Relaxed structures: Cmcm LaRh(010) on Fm-3m NiSi2(110)

4 cells of LaRh(010) on 3 of NiSi2(110), with [100] along [1-10]; the film is strained by −1.6% and −4.2% in the plane and +4.6% along its normal. The learned potential PET-MAD placed the film on the substrate, for up to three pairs of terminations. DFT then relaxed up to 6 Å on each side of the interface, with the rest of the substrate held and the rest of the film rigid, and the same atoms of each slab alone.

The strained slab of Cmcm LaRh(010) alone (16 La and 16 Rh atoms), relaxed in r2SCAN+rVV10:
32
Lattice="3.8004 0 0 0 16.1236 0 0 0 22.4" pbc="T T F"
La 0.011 3.356 6.548
La 0.011 7.387 6.548
La 0.011 11.418 6.548
La 0.011 15.449 6.548
Rh 1.911 1.339 7.217
Rh 1.911 5.37 7.217
Rh 1.911 9.401 7.217
Rh 1.911 13.432 7.217
Rh 1.912 3.355 9.207
Rh 1.912 7.386 9.207
Rh 1.912 11.417 9.207
Rh 1.912 15.448 9.207
La 0.012 1.34 9.843
La 0.012 5.371 9.843
La 0.012 9.402 9.843
La 0.012 13.433 9.843
La 1.913 3.356 12.516
La 1.913 7.386 12.516
La 1.913 11.417 12.516
La 1.913 15.448 12.516
Rh 0.014 1.338 13.064
Rh 0.014 5.369 13.064
Rh 0.014 9.399 13.064
Rh 0.014 13.43 13.064
Rh 0.009 3.353 15.14
Rh 0.009 7.384 15.14
Rh 0.009 11.415 15.14
Rh 0.009 15.446 15.14
La 1.915 1.34 15.739
La 1.915 5.371 15.739
La 1.915 9.402 15.739
La 1.915 13.433 15.739
